Relaxed structures from a DFT study of one Na atom on free-standing monolayer 1H-MoS2 with one Mo vacancy

They can include metastable forms and reference structures, such as a clean host or a free molecule. Learned potentials proposed many of the starting structures, and made any amorphous part.

A slab (Mo26NaS54, net moment 1 μB), relaxed in r2SCAN+rVV10:
81
Lattice="14.2758 8.2421 0 -14.2758 8.2421 0 0 0 17" pbc="T T F"
S -7.908 4.569 5.938
S -4.739 4.562 5.947
S 4.741 4.572 5.943
S 7.897 4.56 5.929
S -12.632 7.293 5.942
S -6.338 7.309 5.939
S -3.17 7.336 5.939
S 3.166 7.345 5.937
S 6.327 7.32 5.935
S 9.462 7.303 5.939
S 0.002 7.35 5.938
S -7.951 10.063 5.941
S -4.781 10.059 5.932
S -1.581 10.089 5.933
S 1.587 10.097 5.932
S 4.776 10.076 5.937
S 7.957 10.076 5.944
S -3.224 12.78 5.934
S 3.209 12.806 5.939
S -0.007 12.877 5.944
S -1.704 15.495 5.934
S -3.115 1.8 5.975
S 0.004 1.844 6.047
S 3.141 1.823 5.968
S -1.58 4.615 5.957
S 1.59 4.601 5.964
S -9.498 7.318 5.951
Mo -4.732 2.738 7.51
Mo 4.746 2.741 7.507
Mo -1.515 2.797 7.522
Mo 1.587 2.78 7.542
Mo -9.488 5.48 7.499
Mo -6.329 5.48 7.501
Mo -3.175 5.515 7.504
Mo 0.003 5.537 7.511
Mo 3.178 5.524 7.502
Mo 6.328 5.486 7.495
Mo 9.471 5.467 7.491
Mo -11.099 8.221 7.514
Mo -7.914 8.233 7.499
Mo -4.763 8.237 7.495
Mo 4.756 8.248 7.494
Mo 7.904 8.237 7.495
Mo 11.071 8.166 7.492
Mo -1.583 8.262 7.494
Mo 1.583 8.269 7.494
Mo -6.365 10.979 7.493
Mo -3.195 10.965 7.489
Mo 0.005 11.02 7.487
Mo 3.186 10.982 7.493
Mo 6.363 10.986 7.498
Mo -1.656 13.728 7.482
Mo 1.646 13.783 7.488
S 9.459 7.296 9.045
S 11.151 10.032 9.044
S -1.58 10.095 9.046
S 1.583 10.101 9.05
S -3.221 12.78 9.039
S 3.201 12.806 9.048
S -0.009 12.875 9.023
S 0.019 1.98 9.136
S -7.911 4.567 9.06
S -4.744 4.572 9.063
S -1.587 4.64 9.067
S 1.601 4.641 9.067
S 4.749 4.581 9.058
S 7.901 4.56 9.056
S -9.487 7.311 9.054
S -6.335 7.314 9.056
S -3.17 7.348 9.054
S 6.326 7.32 9.053
S 0.002 7.366 9.059
S 3.168 7.355 9.055
S -11.107 10.065 9.072
S -7.939 10.064 9.057
S -4.777 10.062 9.051
S 4.771 10.074 9.052
S 7.944 10.068 9.057
S -1.71 15.482 9.063
S 1.636 15.537 9.053
Na 12.989 8.949 11.071

A slab (Mo26NaS54, net moment 1 μB), relaxed in r2SCAN+rVV10:
81
Lattice="14.2758 8.2421 0 -14.2758 8.2421 0 0 0 17" pbc="T T F"
S 0.003 1.922 5.906
S -7.895 4.558 5.918
S -4.741 4.564 5.931
S -1.591 4.604 5.934
S 1.581 4.635 5.916
S 4.739 4.573 5.918
S 7.912 4.576 5.935
S -12.542 7.252 5.873
S -9.449 7.297 5.916
S -6.322 7.315 5.923
S -3.164 7.343 5.928
S 3.166 7.348 5.923
S 6.336 7.317 5.932
S -0.006 7.359 5.923
S -11.152 10.044 5.915
S -7.946 10.071 5.92
S -4.77 10.075 5.933
S -1.588 10.101 5.937
S 1.573 10.1 5.929
S 4.775 10.067 5.926
S 7.946 10.06 5.938
S 3.217 12.794 5.928
S 9.502 7.322 5.965
S 11.129 10.05 5.96
S -3.202 12.818 5.965
S -0.001 12.893 5.968
S 12.716 7.348 6.07
Mo -11.078 8.174 7.444
Mo 4.725 2.735 7.467
Mo -1.572 2.768 7.499
Mo 1.512 2.788 7.452
Mo -9.468 5.471 7.476
Mo -6.326 5.483 7.484
Mo -3.173 5.515 7.485
Mo -0.002 5.534 7.48
Mo 3.17 5.516 7.477
Mo 6.32 5.482 7.487
Mo 9.476 5.486 7.514
Mo -7.903 8.237 7.477
Mo -4.755 8.242 7.486
Mo 4.755 8.242 7.485
Mo 7.907 8.235 7.502
Mo 11.086 8.225 7.541
Mo -1.584 8.265 7.49
Mo 1.579 8.265 7.483
Mo -6.367 10.985 7.487
Mo -3.189 10.974 7.5
Mo -0.007 11.017 7.496
Mo 3.189 10.974 7.482
Mo 6.362 10.982 7.488
Mo 9.529 10.98 7.499
Mo -1.645 13.784 7.519
Mo 1.665 13.759 7.49
S 0.002 1.904 9.027
S -7.901 4.567 9.046
S -4.745 4.578 9.046
S -1.586 4.617 9.037
S 1.582 4.612 9.026
S 4.728 4.559 9.034
S -12.591 7.274 9.025
S -9.477 7.309 9.02
S -6.332 7.317 9.041
S -3.168 7.339 9.045
S 3.163 7.34 9.038
S 6.319 7.312 9.049
S 0.001 7.351 9.045
S -11.165 10.034 8.989
S -7.964 10.069 9.033
S -4.784 10.062 9.047
S 1.585 10.091 9.042
S 4.771 10.068 9.043
S 3.229 12.794 9.032
S 0.023 12.873 9.035
S -3.156 1.84 9.064
S 7.887 4.562 9.053
S 9.467 7.316 9.071
S 12.613 7.305 9.132
S -1.585 10.089 9.054
S 7.935 10.069 9.054
S -3.227 12.789 9.06
Na -1.647 13.786 11.127

A slab (Mo26NaS54, net moment 1 μB), relaxed in r2SCAN+rVV10:
81
Lattice="14.2758 8.2421 0 -14.2758 8.2421 0 0 0 17" pbc="T T F"
S 3.113 1.804 6.038
S -7.897 4.559 6.001
S -4.74 4.566 6.022
S -1.589 4.591 6.046
S 1.577 4.612 6.033
S 4.735 4.567 6.013
S 7.906 4.571 6.011
S -12.559 7.249 5.991
S -9.463 7.305 6.007
S -6.326 7.315 6.005
S -3.166 7.34 6.011
S -0.005 7.348 6.013
S 3.164 7.339 6.01
S 6.334 7.312 6.012
S 9.5 7.322 6.041
S -7.957 10.074 6.01
S -4.777 10.072 6.008
S -1.587 10.097 6.009
S 1.574 10.093 6.007
S 4.777 10.061 6.005
S 7.952 10.064 6.022
S -3.212 12.807 6.024
S 3.222 12.781 6.004
S -0.005 12.885 6.028
S -3.14 1.814 6.067
S 0 1.837 6.133
S 12.663 7.312 6.105
Mo -4.748 2.741 7.594
Mo 4.727 2.737 7.573
Mo -1.582 2.777 7.635
Mo 1.523 2.793 7.602
Mo -9.473 5.468 7.56
Mo -6.33 5.484 7.569
Mo -3.178 5.521 7.579
Mo -0.004 5.535 7.587
Mo 3.173 5.516 7.574
Mo 6.323 5.48 7.571
Mo 9.479 5.476 7.582
Mo -11.068 8.18 7.562
Mo -7.904 8.237 7.562
Mo -4.758 8.244 7.565
Mo 4.756 8.239 7.566
Mo 7.905 8.233 7.578
Mo 11.077 8.223 7.626
Mo -1.585 8.267 7.57
Mo 1.579 8.264 7.567
Mo -6.368 10.984 7.567
Mo -3.192 10.977 7.569
Mo -0.007 11.022 7.566
Mo 3.19 10.967 7.562
Mo 6.36 10.981 7.569
Mo 1.661 13.738 7.552
Mo -1.66 13.768 7.586
S -7.906 4.564 9.129
S -4.753 4.585 9.138
S -1.6 4.645 9.149
S 1.591 4.641 9.141
S 4.739 4.568 9.131
S 7.898 4.561 9.133
S -12.55 7.245 9.133
S -9.46 7.3 9.112
S -6.33 7.32 9.124
S 3.166 7.348 9.126
S 6.322 7.311 9.13
S 9.456 7.304 9.144
S -3.171 7.354 9.129
S -0.002 7.366 9.135
S -11.144 10.034 9.115
S -7.951 10.067 9.123
S -4.779 10.068 9.124
S -1.586 10.098 9.126
S 1.579 10.096 9.121
S 4.771 10.064 9.124
S 7.928 10.065 9.138
S -3.221 12.787 9.133
S 3.221 12.785 9.11
S 0.012 12.881 9.102
S -0.003 1.998 9.23
S 12.554 7.249 9.206
S 11.101 10.071 9.169
Na 0.04 16.454 11.009

A slab (Mo26NaS54, net moment 1 μB), relaxed in r2SCAN+rVV10:
81
Lattice="14.2758 8.2421 0 -14.2758 8.2421 0 0 0 17" pbc="T T F"
S 0.003 2.042 6.904
S -7.889 4.554 6.936
S -4.744 4.574 6.942
S 4.736 4.566 6.941
S 7.889 4.557 6.938
S -1.601 4.653 6.943
S 1.594 4.666 6.94
S -12.469 7.198 6.892
S -9.429 7.29 6.942
S -6.321 7.313 6.941
S 6.32 7.308 6.941
S 9.445 7.301 6.944
S -3.169 7.356 6.94
S -0.003 7.372 6.938
S 3.168 7.354 6.941
S -7.955 10.068 6.943
S -4.786 10.063 6.942
S -1.588 10.098 6.941
S 1.578 10.096 6.944
S 4.782 10.058 6.941
S 7.942 10.062 6.942
S -3.244 12.77 6.94
S 3.247 12.761 6.943
S -1.767 15.46 6.905
S -3.155 1.821 6.957
S -11.152 10.039 6.97
S 0.005 12.879 6.97
Mo -4.749 2.741 8.501
Mo 4.729 2.738 8.501
Mo -1.588 2.829 8.5
Mo 1.538 2.852 8.5
Mo -9.455 5.458 8.502
Mo -6.323 5.481 8.502
Mo -3.182 5.534 8.501
Mo 3.179 5.53 8.501
Mo 6.317 5.477 8.502
Mo 9.46 5.464 8.502
Mo -0.003 5.559 8.5
Na -14.261 8.233 8.498
Mo -11.016 8.16 8.501
Mo -7.892 8.233 8.502
Mo -4.758 8.243 8.502
Mo 4.757 8.24 8.502
Mo 7.892 8.229 8.502
Mo 11.032 8.202 8.5
Mo -1.586 8.274 8.502
Mo 1.581 8.271 8.502
Mo -6.373 10.978 8.502
Mo -3.201 10.965 8.502
Mo -0.007 11.018 8.502
Mo 3.199 10.959 8.502
Mo 6.367 10.976 8.502
Mo -1.701 13.725 8.501
Mo 1.7 13.701 8.501
S -3.154 1.821 10.043
S -11.153 10.039 10.031
S 0.005 12.879 10.032
S 0.003 2.041 10.094
S -7.889 4.554 10.068
S -4.743 4.574 10.061
S 4.736 4.566 10.062
S 7.89 4.558 10.065
S -1.6 4.652 10.057
S 1.593 4.665 10.061
S -12.47 7.199 10.108
S -9.43 7.291 10.061
S -6.321 7.313 10.063
S 6.321 7.308 10.063
S 9.446 7.301 10.058
S -3.169 7.355 10.063
S -0.003 7.371 10.065
S 3.167 7.353 10.062
S -7.956 10.068 10.06
S -4.786 10.063 10.062
S -1.587 10.098 10.062
S 1.578 10.096 10.06
S 4.782 10.058 10.064
S 7.943 10.062 10.061
S -3.244 12.77 10.062
S 3.246 12.762 10.061
S -1.765 15.461 10.095

A slab (Mo26S54), relaxed in r2SCAN+rVV10:
80
Lattice="14.2758 8.2421 0 -14.2758 8.2421 0 0 0 17" pbc="T T F"
S -7.905 4.563 6.948
S -9.478 7.308 6.948
S -7.948 10.068 6.949
S 1.582 10.089 6.949
S 3.208 12.793 6.947
S 1.687 15.509 6.896
S -3.127 1.805 6.988
S 3.13 1.813 6.956
S 0 1.898 6.966
S -4.743 4.562 6.959
S -1.589 4.606 6.971
S 1.585 4.617 6.964
S 4.743 4.569 6.953
S 7.908 4.568 6.951
S -6.332 7.313 6.952
S -3.17 7.339 6.955
S -0.002 7.349 6.951
S 3.167 7.34 6.954
S 6.334 7.316 6.956
S 9.49 7.313 6.969
S 12.624 7.288 6.956
S -4.775 10.069 6.953
S -1.587 10.09 6.951
S 4.776 10.067 6.952
S 7.952 10.067 6.959
S -3.208 12.8 6.96
S -0.006 12.864 6.951
Mo -4.736 2.733 8.523
Mo 4.733 2.733 8.506
Mo -1.539 2.771 8.538
Mo 1.537 2.771 8.509
Mo -9.487 5.476 8.501
Mo -6.332 5.481 8.512
Mo -3.179 5.513 8.516
Mo -0.001 5.531 8.516
Mo 3.176 5.513 8.513
Mo 6.329 5.481 8.512
Mo 9.484 5.476 8.514
Mo -11.109 8.189 8.488
Mo -7.914 8.237 8.506
Mo -4.76 8.242 8.512
Mo 4.757 8.242 8.512
Mo 7.911 8.237 8.515
Mo 11.105 8.188 8.534
Mo -1.583 8.261 8.512
Mo 1.58 8.261 8.51
Mo -6.365 10.984 8.51
Mo -3.187 10.975 8.511
Mo -0.001 11.018 8.503
Mo 3.184 10.976 8.506
Mo 6.362 10.984 8.512
Mo -1.632 13.766 8.502
Mo 1.629 13.767 8.483
S -12.644 7.3 10.035
S -9.494 7.311 10.048
S -11.147 10.044 10.045
S 3.194 12.808 10.047
S 0.002 12.874 10.04
S -0.003 1.936 10.104
S -7.915 4.569 10.07
S -4.748 4.571 10.075
S -1.591 4.625 10.072
S 1.589 4.614 10.064
S 4.742 4.564 10.069
S 7.906 4.564 10.074
S -6.338 7.316 10.068
S -3.17 7.344 10.071
S 3.166 7.343 10.069
S 6.33 7.314 10.071
S 9.475 7.305 10.07
S 12.603 7.278 10.095
S -0.001 7.355 10.074
S -7.952 10.066 10.065
S -4.776 10.069 10.069
S -1.582 10.095 10.067
S 1.581 10.095 10.064
S 4.769 10.071 10.068
S 7.943 10.067 10.075
S 11.139 10.051 10.077
S -3.201 12.801 10.061
